Relaxed surfaces of CdAlInTe4 (I-4)

Miller indices refer to the conventional cell with roughly a = 6.2 Å, c = 12.6 Å. A slab's termination, or an adsorbate's site, needn't be the most stable one. Unless it was free, the lattice is the bulk crystal's, which may come from another functional.

A (100) slab (4 Al, 4 Cd, 4 In and 16 Te atoms), relaxed in r2SCAN:
28
Lattice="6.2467 0 0 0 12.36 0 0 0 27.3218" pbc="T T F"
Te 4.608 1.398 7.01
Te 1.503 4.789 7.31
In 3.179 3.014 8.648
Cd 5.89 0.524 9.22
Al 0.405 5.697 9.369
Te 1.57 7.83 10.276
Te 4.473 10.736 10.475
Te 4.781 4.486 10.596
Te 1.654 1.695 10.739
Cd 3.128 6.236 12.108
In 6.227 9.281 12.137
Al 3.105 12.327 12.077
Te 4.727 1.598 13.406
Te 1.335 4.574 13.6
Te 1.788 10.754 13.722
Te 4.643 7.778 13.916
Cd 6.242 0.056 15.214
In 3.143 3.101 15.185
Al 0.018 6.147 15.245
Te 1.47 7.875 16.583
Te 4.589 10.666 16.726
Te 4.897 4.556 16.846
Te 1.553 1.65 17.046
Al 2.718 11.877 17.953
Cd 3.48 6.704 18.101
In 6.191 9.194 18.674
Te 1.621 10.969 20.012
Te 4.762 7.578 20.312

A (102) slab (5 Al, 5 Cd, 5 In and 20 Te atoms), relaxed in r2SCAN with the first 7 atoms held:
35
Lattice="6.2467 0 0 0 17.5742 0 0 0 23.482" pbc="T T F"
Te 4.461 10.911 11.621
Te 4.717 15.538 11.583
Te 4.909 2.079 11.666
Al 0 4.346 11.692
In 0 8.74 11.692
Cd 0 13.133 11.692
Te 4.653 6.432 11.899
Te 4.885 10.829 6.626
Te 4.466 2.24 6.95
Te 4.682 6.628 7.084
Te 4.468 15.295 7.245
Al 5.801 8.724 7.787
In 5.933 12.999 7.837
Cd 5.886 0.153 7.881
In 3.198 2.299 9.361
Te 1.276 4.361 9.379
Cd 3.149 6.521 9.402
Te 1.572 9.015 9.379
Te 1.874 13 9.518
Al 3.086 15.357 9.513
Te 1.606 17.478 9.799
Te 1.67 4.613 13.745
Te 1.434 17.478 13.69
Cd 3.1 2.178 13.84
Te 1.783 8.65 13.864
In 3.148 15.143 13.935
Al 3.145 10.945 13.975
Te 1.417 12.979 14.154
Al 5.833 17.497 15.434
In 5.932 4.521 15.657
Cd 5.829 8.741 15.651
Te 4.476 11.059 16.122
Te 4.736 15.385 16.214
Te 4.67 2.078 16.296
Te 4.92 6.517 17.051

A (100) slab (6 Al, 6 Cd, 6 In and 24 Te atoms), relaxed in r2SCAN with the first 14 atoms held:
42
Lattice="6.2467 0 0 0 12.36 0 0 0 33.5685" pbc="T T F"
Te 1.786 10.746 13.693
Te 4.653 7.794 13.885
Cd 0 0 15.223
In 3.123 3.09 15.223
Al 0 6.18 15.223
Te 1.594 7.794 16.56
Te 4.909 4.566 16.816
Te 4.461 10.746 16.752
Te 1.53 1.614 17.009
Al 3.123 0 18.346
Cd 3.123 6.18 18.346
In 0 9.27 18.346
Te 4.717 1.614 19.683
Te 1.337 4.566 19.875
Te 4.608 1.394 7.003
Te 1.5 4.778 7.299
In 3.177 3.008 8.639
Cd 5.897 0.537 9.216
Al 0.402 5.681 9.36
Te 1.578 7.813 10.258
Te 4.471 10.751 10.462
Te 4.78 4.474 10.594
Te 1.655 1.706 10.739
Cd 3.123 6.22 12.106
In 6.236 9.285 12.095
Al 3.113 12.341 12.076
Te 4.723 1.592 13.436
Te 1.332 4.574 13.616
Te 1.791 10.754 19.953
Te 4.647 7.772 20.133
Cd 0 0.04 21.463
In 3.134 3.105 21.474
Al 0.01 6.161 21.492
Te 1.468 7.886 22.829
Te 4.59 10.654 22.974
Te 4.899 4.571 23.107
Te 1.545 1.633 23.31
Al 2.721 11.861 24.208
Cd 3.473 6.717 24.352
In 6.193 9.188 24.929
Te 1.623 10.958 26.269
Te 4.762 7.574 26.565
